Relaxed structures from a DFT study of these cases:
- an O vacancy near the interface of amorphous Al2O3 on amorphous InGaZn4O7
- an O vacancy with added H and F near the interface of amorphous Al2O3 on amorphous InGaZn4O7

They can include metastable forms and reference structures, such as a clean host or a free molecule. Learned potentials proposed many of the starting structures, and made any amorphous part.

A periodic cell (Al52FGa11HIn11O154Zn44, charge +1, net moment 1 μB), relaxed in r2SCAN:
274
Lattice="11 0 0 0 11 0 0 0 25.5228" pbc="T T T"
Al 3.623 1.346 0.05
Zn 3.574 4.394 0.053
Zn 0.557 1.329 0.199
O 5.522 3.895 0.164
O 8.561 7.745 0.174
Al 10.681 4.573 0.357
Zn 2.243 6.964 0.383
Zn 10.513 7.895 0.44
Zn 5.094 8.63 0.388
Ga 6.641 0.492 0.524
O 7.003 9.721 0.589
In 7.558 5.807 0.668
O 3.211 8.84 0.787
Zn 8.614 2.299 1.42
O 2.992 5.598 1.442
O 6.011 7.194 1.438
O 3.964 1.856 1.71
O 10.421 1.549 1.82
O 6.872 1.359 2.127
O 7.756 3.979 2.054
O 10.852 4.459 2.148
O 0.885 7.592 2.092
In 7.748 8.442 2.133
In 5.705 3.19 2.269
Zn 4.46 6.515 2.389
Zn 1.361 5.677 2.589
O 8.697 6.587 2.566
Zn 2.376 8.883 2.617
Zn 10.692 10.886 2.761
O 9.55 9.338 2.976
O 1.68 10.676 3.019
Ga 3.07 0.952 3.063
Zn 0.336 2.757 3.171
O 4.858 4.859 3.313
Zn 10.495 7.655 3.51
In 8.954 4.797 3.625
O 3.806 7.913 3.63
O 6.975 9.599 3.663
O 2.158 2.402 3.836
Zn 6.321 0.638 3.869
O 4.403 10.975 3.87
O 5.492 2.51 4.395
Zn 5.278 8.978 4.418
O 1.949 5.45 4.46
Ga 8.671 10.011 4.623
O 10.196 3.345 4.714
In 3.438 3.829 4.683
O 10.307 0.163 4.782
Zn 5.77 5.723 4.784
O 0.954 8.41 4.847
O 9.956 6.34 5.042
Zn 1.101 10.369 5.037
Zn 2.605 7.278 5.06
O 7.583 4.996 5.271
O 7.701 0.459 5.353
O 6.373 7.366 5.508
Zn 4.298 0.477 5.756
In 0.373 4.811 5.761
Zn 9.439 1.597 5.881
Ga 8.151 6.851 5.884
O 8.906 8.676 5.898
O 4.67 4.682 6.1
O 2.421 0.188 6.214
In 6.458 3.253 6.174
O 5.145 9.733 6.24
In 10.796 7.979 6.569
O 1.853 3.556 6.674
O 3.243 7.712 6.835
Zn 6.699 10.803 6.9
Zn 1.493 1.645 6.973
O 5.415 1.458 7.073
O 8.206 2.479 7.149
Zn 5.255 8.014 7.093
O 0.586 6.17 7.434
Zn 2.768 9.576 7.433
O 10.702 1.456 7.61
O 8.688 6.81 7.73
O 0.799 9.343 7.709
Zn 4.673 5.11 7.985
O 6.228 4.014 8.254
Zn 2.319 6.807 8.255
Zn 9.696 2.891 8.503
Ga 1.973 3.833 8.527
O 5.614 6.783 8.514
Zn 4.217 1.22 8.565
O 6.939 9.885 8.568
Zn 0.043 10.828 8.64
Zn 6.959 2.275 8.734
Zn 7.297 5.611 8.795
Zn 10.26 5.711 8.901
O 3.834 10.322 8.914
O 2.583 2.143 8.967
In 8.37 8.479 9.023
O 3.122 5.115 9.155
O 0.392 3.991 9.43
O 8.789 4.489 9.357
O 9.51 10.086 9.777
O 2.499 7.676 9.929
Zn 5.629 10.231 9.937
O 5.666 1.398 9.997
O 8.535 2.051 10.06
O 10.494 7.081 10.267
Zn 5.518 7.346 10.35
O 1.149 10.979 10.271
O 7.536 7.162 10.438
In 2.837 9.629 10.676
Ga 8.652 0.4 10.782
In 2.098 1.719 10.996
Ga 8.409 3.685 11.067
Ga 1.131 7.249 11.055
Zn 3.465 5.167 11.203
O 4.831 8.944 11.243
Ga 5.387 2.569 11.368
O 6.61 3.947 11.397
Zn 0.389 4.42 11.37
Zn 10.817 9.97 11.417
O 7.131 10.589 11.566
O 3.72 3.249 11.691
Zn 9.036 6.94 11.669
O 3.415 0.325 11.845
O 9.567 4.898 11.88
O 4.939 6.225 11.918
H 6.548 0.253 11.973
O 1.228 8.802 12.042
O 1.706 5.762 12.074
O 9.784 0.408 12.208
O 0.701 2.685 12.193
Zn 6.548 5.476 12.624
O 9.454 8.635 12.628
O 8.379 2.525 12.925
Zn 4.735 7.921 12.961
O 5.593 1.57 13.122
Zn 7.866 9.506 13.109
Ga 10.165 1.999 13.152
Al 4.014 0.514 13.446
O 7.991 6.27 13.629
Zn 0.072 8.579 13.684
Zn 9.64 5.287 13.815
O 3.03 7.538 13.881
Zn 4.218 3.248 13.98
Al 1.996 6.082 14.009
Ga 7.206 1.775 14.087
O 6.422 8.442 14.102
Zn 1.528 2.688 14.17
O 2.691 4.433 14.236
O 0.206 6.673 14.216
F 6.119 4.309 14.318
O 0.169 1.23 14.435
O 3.145 1.645 14.359
O 10.476 3.712 14.402
O 4.239 9.979 14.351
O 7.249 10.814 14.567
O 1.259 9.628 14.847
Al 7.574 7.336 15
Al 2.869 8.9 14.976
Al 5.802 9.825 15.273
Al 0.363 10.986 15.575
O 7.814 1.876 15.839
O 9.072 7.792 15.861
O 4.683 3.257 16.042
O 4.3 5.7 16.004
O 1.8 6.026 15.972
Al 0.17 6.73 16.047
O 9.702 10.383 15.975
Al 8.153 0.172 16.11
Al 10.739 3.773 16.119
Al 2.912 4.474 16.127
Al 5.862 4.832 16.098
O 6.71 6.452 16.205
O 1.474 3.26 16.253
O 5.372 0.196 16.538
O 10.12 5.421 16.599
O 3.21 8.418 16.619
O 6.479 8.979 16.684
O 7.408 4.221 16.943
Al 9.74 8.936 17.012
O 0.885 0.542 17.077
Al 4.858 1.831 17.074
O 0.351 8.197 17.077
O 9.835 2.891 17.272
Al 3.517 6.488 17.428
Al 1.621 2 17.528
Al 7.958 2.596 17.556
Al 8.595 5.371 17.578
O 7.736 0.025 17.811
Al 6.419 7.483 17.786
O 3.306 1.551 17.9
O 3.066 4.705 17.916
Al 1.937 8.657 17.866
Al 6.083 10.283 18.017
O 6.164 2.395 18.189
O 5.044 6.528 18.421
O 7.796 6.625 18.542
O 2.43 7.187 18.639
O 9.483 9.437 18.689
O 2.248 10.06 18.843
O 1.098 2.933 18.927
O 5.912 8.822 19.041
O 8.774 1.924 19.123
Al 10.204 3.074 19.133
O 9.167 4.582 19.12
O 5.109 0.178 19.339
Al 8.954 0.159 19.292
Al 3.345 0.387 19.26
Al 2.509 4.18 19.488
Al 5.74 3.104 19.735
O 3.938 3.093 20.098
O 6.461 4.701 20.055
O 1.133 5.288 20.071
Al 5.193 5.935 20.083
O 0.741 8.423 20.125
Al 10.011 8.512 20.084
Al 8.174 5.637 20.173
O 10.677 0.266 20.27
Al 2.025 6.955 20.347
Al 1.195 10.158 20.427
O 9.329 7.006 20.473
O 3.57 5.574 20.631
Al 5.021 8.649 20.574
O 7.754 10.792 20.579
O 2.45 0.446 20.795
Al 6.116 0.36 20.917
O 10.541 3.031 20.958
O 3.297 8.335 20.983
O 5.91 2.088 21.163
O 5.86 7.17 21.176
Al 0.579 4.365 21.44
Al 10.747 1.431 21.694
O 9.54 9.195 21.662
O 5.284 9.985 21.663
Al 4.244 2.638 21.857
O 2.199 3.754 22.049
O 8.373 5.553 22.035
O 1.829 6.634 22.146
Al 9.032 7.298 22.206
Al 8.407 10.475 22.25
O 0.957 10.072 22.36
O 9.232 1.125 22.533
Al 3.29 5.335 22.518
Al 2.354 0.323 22.594
O 3.967 1.147 22.777
O 4.717 4.092 22.81
Al 2.97 8.07 22.76
O 6.828 0.326 22.982
O 1.071 1.617 22.952
O 10.789 4.815 22.972
O 7.631 7.956 22.999
Al 5.977 7.226 23.085
O 4.214 6.832 23.151
O 10.44 7.493 23.287
O 7.553 3.381 23.396
Al 8.957 4.579 23.35
Al 10.621 9.312 23.387
Al 5.063 10.556 23.401
O 3.256 9.843 23.494
Al 7.893 1.662 23.557
Al 0.82 6.352 23.673
Al 1.653 3.264 23.79
O 8.965 9.948 23.913
Al 6.042 4.222 23.999
O 2.283 5.09 24.094
O 5.753 8.866 24.1
O 6.54 5.886 24.203
O 1.94 7.861 24.236
Al 7.702 8.885 24.569
O 3.037 2.738 24.763
Al 2.123 9.568 25.023
O 5.048 0.405 25.091
O 0.403 3.16 25.114
O 9.075 4.728 25.13
O 0.3 9.536 25.098
O 8.005 1.469 25.279
O 0.342 6.141 25.438
O 2.179 0.32 25.504

A periodic cell (Al52FGa11HIn11O154Zn44), relaxed in r2SCAN:
274
Lattice="11 0 0 0 11 0 0 0 25.5228" pbc="T T T"
Al 3.619 1.357 0.054
Zn 3.556 4.391 0.054
Zn 0.553 1.333 0.219
O 5.51 3.891 0.185
O 8.56 7.754 0.183
Al 10.683 4.578 0.356
Zn 2.247 6.97 0.385
Zn 5.084 8.636 0.387
Ga 6.644 0.504 0.517
Zn 10.516 7.904 0.453
O 7.003 9.734 0.59
In 7.559 5.813 0.68
O 3.203 8.843 0.797
Zn 8.615 2.313 1.44
O 6.002 7.196 1.438
O 2.987 5.598 1.45
O 3.941 1.882 1.713
O 10.418 1.557 1.846
O 6.863 1.372 2.127
O 7.744 3.98 2.09
O 10.847 4.471 2.146
O 0.859 7.601 2.098
In 7.74 8.448 2.131
In 5.681 3.19 2.296
Zn 4.459 6.509 2.397
Zn 1.344 5.701 2.587
O 8.682 6.593 2.574
Zn 2.35 8.895 2.636
Zn 10.722 10.893 2.815
O 9.532 9.362 2.962
O 1.668 10.677 3.037
Ga 3.038 0.951 3.059
Zn 0.328 2.782 3.176
O 4.867 4.871 3.352
Zn 10.476 7.681 3.55
O 3.779 7.898 3.625
In 8.923 4.822 3.666
O 6.94 9.567 3.668
Zn 6.318 0.593 3.833
O 2.154 2.436 3.811
O 4.408 10.969 3.791
O 5.44 2.481 4.429
Zn 5.222 8.976 4.436
O 1.939 5.463 4.452
Ga 8.65 10.008 4.61
O 10.189 3.366 4.718
In 3.412 3.847 4.696
O 10.283 0.159 4.801
Zn 5.732 5.758 4.862
O 0.91 8.363 4.856
O 9.933 6.299 5.061
Zn 2.592 7.297 5.085
O 7.663 0.435 5.344
O 7.55 5.007 5.312
Zn 1.019 10.315 5.261
O 6.359 7.393 5.58
Zn 4.345 0.613 5.657
In 0.365 4.839 5.76
O 8.927 8.639 5.81
Zn 9.439 1.589 5.896
Ga 8.126 6.871 5.965
O 2.489 0.293 6.129
O 4.655 4.652 6.124
In 6.454 3.243 6.204
O 4.991 9.781 6.2
In 10.747 7.97 6.638
O 1.842 3.611 6.651
O 3.288 7.711 6.829
Zn 6.642 10.769 6.88
Zn 1.558 1.672 6.989
O 5.445 1.452 7.083
O 8.204 2.449 7.149
Zn 5.402 8.152 7.238
Zn 2.944 9.631 7.312
O 0.575 6.18 7.444
O 0.837 9.547 7.38
O 10.739 1.515 7.548
O 8.725 6.905 7.79
Zn 4.687 5.101 8.008
Zn 2.362 6.81 8.224
O 6.245 4.004 8.266
O 6.723 9.516 8.334
Zn 9.723 2.849 8.525
Ga 1.975 3.851 8.517
O 5.605 6.743 8.542
Zn 4.261 1.198 8.591
Zn 0.058 10.856 8.563
O 2.587 2.13 8.845
Zn 6.996 2.291 8.782
Zn 7.309 5.617 8.851
Zn 10.238 5.733 8.947
O 3.866 10.311 8.919
O 3.112 5.132 9.132
O 8.804 4.435 9.305
In 8.265 8.512 9.33
O 0.407 4.003 9.431
O 9.537 10.156 9.607
O 2.372 7.718 9.862
O 5.725 1.323 9.996
Zn 5.661 10.164 9.979
O 8.578 1.992 10.087
O 1.174 10.977 10.184
O 10.447 7.123 10.283
Zn 5.487 7.276 10.379
O 7.512 6.927 10.506
In 2.832 9.616 10.667
Ga 8.472 0.306 10.844
In 2.133 1.699 10.918
Ga 8.434 3.652 11.034
O 7.328 9.873 11.031
Ga 1.099 7.25 11.075
Zn 3.433 5.086 11.221
O 4.749 8.845 11.25
Zn 10.776 9.895 11.233
Ga 5.382 2.441 11.421
O 3.688 3.165 11.444
O 6.639 3.815 11.446
Zn 0.394 4.412 11.404
O 3.433 0.319 11.827
O 9.572 4.89 11.827
Zn 9.054 6.863 11.806
O 4.896 6.139 11.91
O 1.198 8.839 11.999
O 9.791 0.292 12.133
O 0.707 2.636 12.117
O 1.698 5.755 12.055
H 7.398 0.894 12.274
Zn 6.508 5.414 12.592
O 9.391 8.6 12.634
Zn 7.67 9.406 12.906
Ga 10.239 1.821 12.981
Zn 4.695 7.839 12.972
O 8.642 2.795 13.114
O 5.427 1.738 13.265
Al 3.934 0.537 13.466
O 7.976 6.139 13.641
Zn 0.018 8.691 13.659
Ga 7.306 1.579 13.791
Zn 9.258 4.708 13.792
O 3.019 7.536 13.886
Al 1.961 6.084 14.034
Zn 4.241 3.171 14.117
O 6.371 8.341 14.074
Zn 1.472 2.822 14.162
O 2.795 4.469 14.224
O 0.322 6.885 14.233
F 6.079 4.377 14.347
O 4.211 9.992 14.33
O 2.988 1.632 14.351
O 0.056 1.385 14.497
O 10.874 4.111 14.458
O 7.222 10.682 14.537
O 1.267 9.759 14.777
Al 2.824 8.93 14.937
Al 7.59 7.293 14.964
Al 5.763 9.781 15.238
Al 0.364 0.079 15.554
O 7.813 1.83 15.71
O 9.009 7.877 15.844
Al 8.131 0.145 16.032
O 4.329 5.741 16.049
O 1.786 5.972 16.003
Al 0.188 6.787 15.995
O 9.725 10.434 15.961
O 4.66 3.282 16.105
Al 2.972 4.486 16.149
Al 5.88 4.854 16.094
Al 10.899 3.977 16.18
O 6.767 6.442 16.233
O 1.569 3.284 16.301
O 5.354 0.196 16.515
O 3.168 8.442 16.583
O 10.137 5.555 16.691
O 6.315 8.927 16.682
O 7.433 4.214 16.902
O 0.356 8.252 17.036
Al 9.745 8.979 16.973
O 0.897 0.57 17.08
Al 4.882 1.82 17.079
O 9.886 3.019 17.194
Al 8.022 2.588 17.4
Al 1.651 2.014 17.532
Al 3.513 6.511 17.451
Al 8.593 5.381 17.583
O 7.726 10.935 17.745
Al 6.422 7.479 17.794
Al 1.924 8.685 17.83
O 3.327 1.554 17.92
O 3.101 4.738 17.958
Al 6.057 10.252 17.97
O 6.212 2.376 18.166
O 5.029 6.58 18.462
O 7.776 6.607 18.577
O 2.415 7.228 18.639
O 9.508 9.427 18.679
O 2.227 10.062 18.846
O 1.113 2.943 18.936
O 8.845 1.875 18.96
Al 10.213 3.083 19.078
O 9.148 4.564 19.132
O 5.984 8.836 19.081
Al 8.953 0.131 19.225
O 5.1 0.159 19.313
Al 3.338 0.375 19.252
Al 2.521 4.192 19.508
Al 5.765 3.096 19.699
O 3.962 3.097 20.108
O 6.453 4.695 20.061
O 1.13 5.307 20.072
Al 5.191 5.932 20.095
Al 10.011 8.503 20.079
Al 8.169 5.631 20.174
O 0.737 8.422 20.165
O 10.682 0.258 20.277
Al 2.015 6.974 20.345
Al 1.19 10.159 20.43
O 9.342 6.991 20.482
O 3.569 5.575 20.646
Al 5.047 8.642 20.577
O 7.78 10.833 20.562
Al 6.121 0.344 20.847
O 2.46 0.436 20.798
O 10.519 3.032 20.931
O 3.319 8.339 20.991
O 5.941 2.07 21.134
O 5.864 7.158 21.201
Al 0.55 4.371 21.421
Al 10.747 1.44 21.673
O 9.521 9.19 21.657
O 5.315 9.992 21.659
Al 4.302 2.624 21.844
O 2.168 3.779 22.042
O 8.355 5.556 22.045
O 1.832 6.649 22.152
Al 9.029 7.302 22.206
Al 8.416 10.497 22.238
O 0.961 10.073 22.374
O 9.243 1.141 22.542
Al 3.278 5.332 22.515
Al 2.361 0.327 22.59
O 3.984 1.148 22.77
O 4.717 4.08 22.819
Al 2.978 8.072 22.763
O 1.074 1.622 22.937
O 6.847 0.324 23.015
O 10.773 4.817 22.97
O 7.633 7.941 23.023
Al 5.976 7.218 23.098
O 4.212 6.824 23.17
O 10.438 7.497 23.291
O 7.546 3.379 23.413
Al 8.945 4.586 23.356
Al 10.623 9.315 23.389
Al 5.079 10.572 23.391
O 3.265 9.852 23.499
Al 7.906 1.663 23.571
Al 0.819 6.358 23.671
Al 1.644 3.264 23.773
O 8.971 9.953 23.908
Al 6.033 4.217 24.017
O 2.276 5.09 24.098
O 5.752 8.871 24.104
O 6.533 5.879 24.226
O 1.944 7.868 24.242
Al 7.704 8.895 24.567
O 3.027 2.738 24.753
Al 2.124 9.574 25.024
O 5.048 0.421 25.095
O 0.398 3.159 25.114
O 9.069 4.729 25.143
O 0.3 9.54 25.103
O 8.023 1.48 25.297
O 0.342 6.145 25.439
O 2.176 0.327 25.516

A periodic cell (Al52FGa11HIn11O154Zn44, charge +2), relaxed in r2SCAN:
274
Lattice="11 0 0 0 11 0 0 0 25.5228" pbc="T T T"
O 2.201 0.306 0.033
Zn 3.585 4.384 0.047
Al 3.641 1.336 0.062
Zn 0.575 1.317 0.2
O 5.54 3.9 0.165
O 8.574 7.734 0.177
Al 10.706 4.563 0.35
Zn 2.277 6.951 0.358
Zn 10.534 7.896 0.406
Zn 5.111 8.632 0.379
Ga 6.661 0.491 0.519
O 7.02 9.72 0.582
In 7.57 5.808 0.655
O 3.227 8.825 0.783
Zn 8.623 2.317 1.405
O 2.997 5.591 1.443
O 6.027 7.191 1.44
O 3.969 1.867 1.72
O 10.429 1.566 1.825
O 6.88 1.367 2.124
O 7.769 3.996 2.061
O 10.859 4.466 2.147
O 0.877 7.607 2.093
In 7.753 8.45 2.127
In 5.718 3.199 2.257
Zn 4.459 6.532 2.374
Zn 1.354 5.702 2.57
O 8.725 6.617 2.6
Zn 2.365 8.898 2.596
Zn 10.679 10.904 2.766
O 9.538 9.365 2.978
O 1.667 10.684 3.039
Ga 3.057 0.96 3.058
Zn 0.328 2.775 3.173
O 4.864 4.875 3.296
Zn 10.47 7.667 3.498
In 8.946 4.816 3.641
O 3.793 7.923 3.623
O 6.956 9.611 3.647
O 2.152 2.418 3.836
Zn 6.297 0.652 3.867
O 4.383 10.995 3.885
O 5.495 2.535 4.377
Zn 5.27 8.985 4.41
O 1.94 5.464 4.452
In 3.438 3.848 4.629
Ga 8.641 10.027 4.614
O 10.192 3.372 4.721
O 10.279 0.185 4.79
Zn 5.753 5.732 4.781
O 0.915 8.412 4.855
Zn 2.583 7.309 5.047
Zn 1.062 10.368 5.049
O 9.944 6.337 5.075
O 7.566 5.012 5.281
O 7.669 0.463 5.364
O 6.339 7.373 5.51
Zn 4.247 0.454 5.775
In 0.369 4.833 5.755
Zn 9.4 1.589 5.909
Ga 8.113 6.868 5.9
O 8.876 8.674 5.865
O 4.625 4.691 6.079
O 2.368 0.198 6.236
In 6.425 3.256 6.172
O 5.139 9.744 6.226
In 10.746 7.971 6.569
O 1.785 3.564 6.696
O 3.191 7.752 6.832
Zn 6.666 10.821 6.921
Zn 1.446 1.652 7.001
O 5.359 1.473 7.059
Zn 5.212 8.047 7.092
O 8.161 2.479 7.161
O 0.544 6.168 7.448
Zn 2.677 9.591 7.481
O 10.652 1.478 7.63
O 8.662 6.865 7.75
O 0.702 9.372 7.699
Zn 4.635 5.128 7.962
O 6.196 4.048 8.217
Zn 2.284 6.818 8.241
Zn 9.645 2.901 8.532
Ga 1.919 3.857 8.539
O 5.577 6.801 8.488
Zn 4.164 1.255 8.562
O 6.879 9.876 8.583
Zn 10.957 10.842 8.665
Zn 6.913 2.33 8.76
Zn 7.254 5.633 8.821
Zn 10.209 5.728 8.932
O 3.771 10.362 8.918
O 2.53 2.171 8.986
O 3.084 5.14 9.13
In 8.326 8.497 9.086
O 8.744 4.501 9.356
O 0.348 4.018 9.45
O 9.436 10.126 9.818
O 2.417 7.738 9.887
O 5.604 1.444 9.979
Zn 5.596 10.315 9.972
O 8.482 2.079 10.088
O 1.075 0.012 10.273
O 10.405 7.13 10.271
Zn 5.431 7.424 10.289
O 7.472 7.158 10.467
In 2.78 9.675 10.69
Ga 8.572 0.436 10.832
In 2.017 1.751 11.012
Ga 1.063 7.296 11.02
Ga 8.351 3.698 11.098
Zn 3.442 5.186 11.176
O 4.774 9.003 11.22
O 6.55 3.994 11.326
Ga 5.363 2.573 11.407
Zn 0.345 4.417 11.402
Zn 10.768 10.056 11.479
O 7.049 10.65 11.601
O 3.689 3.285 11.716
Zn 8.991 7.013 11.725
O 4.885 6.296 11.834
O 3.275 0.351 11.909
O 9.524 4.9 11.876
O 1.664 5.798 12.016
O 1.178 8.831 12.03
H 6.525 0.329 12.085
O 0.618 2.688 12.229
O 9.697 0.474 12.257
Zn 6.557 5.615 12.463
O 9.427 8.718 12.658
Zn 4.742 7.972 12.93
O 5.561 1.503 13.035
O 8.191 2.561 13.063
Zn 7.869 9.646 13.163
Ga 9.993 2.045 13.276
Al 4 0.553 13.465
O 7.995 6.347 13.578
Zn 0.058 8.607 13.69
Zn 9.574 5.282 13.808
O 3.037 7.531 13.841
Al 1.947 6.116 13.919
Zn 4.177 3.358 13.953
Zn 1.504 2.609 14.115
F 5.975 4.608 14.116
O 6.417 8.461 14.077
O 2.57 4.443 14.213
O 0.169 6.673 14.165
O 4.233 9.993 14.348
O 0.122 1.219 14.444
O 3.188 1.716 14.429
Ga 6.954 1.969 14.35
O 10.361 3.697 14.409
O 7.183 10.854 14.632
O 1.282 9.62 14.846
Al 7.563 7.364 15.001
Al 2.891 8.883 14.957
Al 5.806 9.792 15.282
O 5.504 2.807 15.567
Al 0.371 10.97 15.579
O 8.04 1.836 15.895
O 1.789 6.118 15.92
O 9.125 7.703 15.879
Al 6.01 4.739 15.966
Al 0.111 6.765 16
O 9.726 10.311 15.96
Al 8.191 0.13 16.109
Al 10.685 3.733 16.107
Al 2.633 4.559 16.102
O 4.308 5.269 16.075
O 6.618 6.436 16.123
O 1.41 3.238 16.219
O 5.368 0.065 16.584
O 10.19 5.394 16.616
O 3.292 8.344 16.574
O 6.587 8.91 16.655
O 7.542 4.224 16.87
Al 5.005 1.75 16.966
Al 9.761 8.897 17.03
O 0.923 0.545 17.064
O 0.388 8.192 17.07
O 9.899 2.89 17.347
Al 1.665 2 17.509
Al 3.574 6.359 17.46
Al 8.036 2.58 17.556
Al 8.699 5.333 17.617
Al 6.435 7.411 17.746
O 3.401 1.594 17.788
Al 2.012 8.61 17.822
O 7.761 10.972 17.818
O 2.917 4.666 17.899
Al 6.131 10.208 18.021
O 6.199 2.43 18.136
O 5.09 6.414 18.399
O 7.831 6.588 18.499
O 2.503 7.158 18.63
O 9.511 9.41 18.697
O 2.317 10.042 18.778
O 1.152 2.862 18.958
O 5.88 8.745 19.002
O 8.788 1.896 19.141
Al 3.403 0.396 19.181
Al 10.244 3.032 19.169
O 9.207 4.556 19.165
Al 8.973 0.13 19.29
O 5.163 0.159 19.318
Al 2.499 4.133 19.513
Al 5.777 3.082 19.706
O 3.974 3.076 20.077
O 6.498 4.675 20.064
O 1.137 5.27 20.074
Al 5.221 5.898 20.093
O 0.782 8.405 20.096
Al 10.052 8.497 20.089
Al 8.192 5.618 20.185
O 10.713 0.245 20.25
Al 2.049 6.933 20.333
Al 1.249 10.145 20.37
O 9.326 7.006 20.468
O 3.588 5.55 20.621
Al 5.029 8.627 20.564
O 7.777 10.749 20.579
O 2.504 0.43 20.736
Al 6.142 0.335 20.902
O 10.572 3.003 20.98
O 3.312 8.32 20.977
O 5.953 2.068 21.136
O 5.879 7.149 21.167
Al 0.586 4.359 21.452
Al 10.784 1.393 21.692
O 9.584 9.184 21.667
O 5.311 9.961 21.653
Al 4.3 2.618 21.835
O 2.212 3.749 22.04
O 8.395 5.545 22.044
O 1.847 6.618 22.14
Al 9.051 7.288 22.207
Al 8.427 10.45 22.249
O 1 10.059 22.321
Al 2.398 0.304 22.542
O 9.261 1.099 22.528
Al 3.307 5.32 22.511
O 4.006 1.129 22.747
O 4.743 4.075 22.798
Al 2.986 8.06 22.75
O 1.116 1.588 22.942
O 6.851 0.312 22.982
O 10.803 4.808 22.983
O 7.648 7.954 22.99
O 4.232 6.82 23.143
Al 5.994 7.218 23.078
O 10.46 7.483 23.29
O 7.575 3.366 23.397
Al 8.975 4.567 23.356
Al 10.652 9.307 23.359
Al 5.088 10.549 23.391
Al 7.922 1.645 23.549
O 3.279 9.842 23.491
Al 0.84 6.34 23.668
Al 1.685 3.237 23.779
O 8.99 9.932 23.912
Al 6.062 4.211 23.992
O 2.307 5.074 24.092
O 5.773 8.856 24.097
O 6.56 5.877 24.198
O 1.959 7.856 24.227
Al 7.721 8.878 24.562
O 3.069 2.72 24.754
Al 2.147 9.569 25.014
O 5.066 0.4 25.092
O 0.431 3.146 25.11
O 9.092 4.714 25.14
O 0.325 9.541 25.074
O 8.03 1.463 25.277
O 0.368 6.133 25.439
